Relaxed crystal structures

Cs3LuI6 (C2), relaxed in r2SCAN+rVV10:
{"group": "C2", "cell": {"a": 9.321, "b": 15.251, "c": 8.544, "beta": 111.88}, "sites": [["Cs", "2a", 0, 0, 0], ["Cs", "2a", 0, 0.3156, 0], ["Cs", "2b", 0, 0.8517, 0.5], ["Lu", "2a", 0, 0.6555, 0], ["I", "4c", 0.1755, 0.6543, 0.7706], ["I", "4c", 0.2119, 0.793, 0.215], ["I", "4c", 0.212, 0.5193, 0.2211]]}

CsAgI3 (I4/mmm), relaxed in r2SCAN+rVV10:
{"group": "I4/mmm", "cell": {"a": 8.141, "c": 11.767}, "sites": [["Cs", "4d", 0, 0.5, 0.25], ["Ag", "2a", 0, 0, 0], ["Ag", "2b", 0, 0, 0.5], ["I", "8h", 0.2415, 0.2415, 0], ["I", "4e", 0, 0, 0.2663]]}

Cs2NiI6 (P63mc), relaxed in r2SCAN+rVV10:
{"group": "P6_3mc", "cell": {"a": 7.908, "c": 12.88}, "sites": [["Cs", "2b", "1/3", "2/3", 0.885], ["Cs", "2a", 0, 0, 0.1367], ["Ni", "2b", "1/3", "2/3", 0.2634], ["I", "6c", 0.1748, 0.8252, 0.3795], ["I", "6c", 0.4887, 0.5113, 0.1439]]}

Cs2NiI6 (P-3m1), relaxed in r2SCAN+rVV10:
{"group": "P-3m1", "cell": {"a": 7.791, "c": 6.752}, "sites": [["Cs", "2d", "1/3", "2/3", 0.7487], ["Ni", "1a", 0, 0, 0], ["I", "6i", 0.1605, 0.8395, 0.2223]]}

Cs2PdI6 (Fm-3m), relaxed in r2SCAN:
{"group": "Fm-3m", "cell": {"a": 11.52}, "sites": [["Cs", "8c", 0.25, 0.25, 0.25], ["Pd", "4a", 0, 0, 0], ["I", "24e", 0.2356, 0, 0]]}
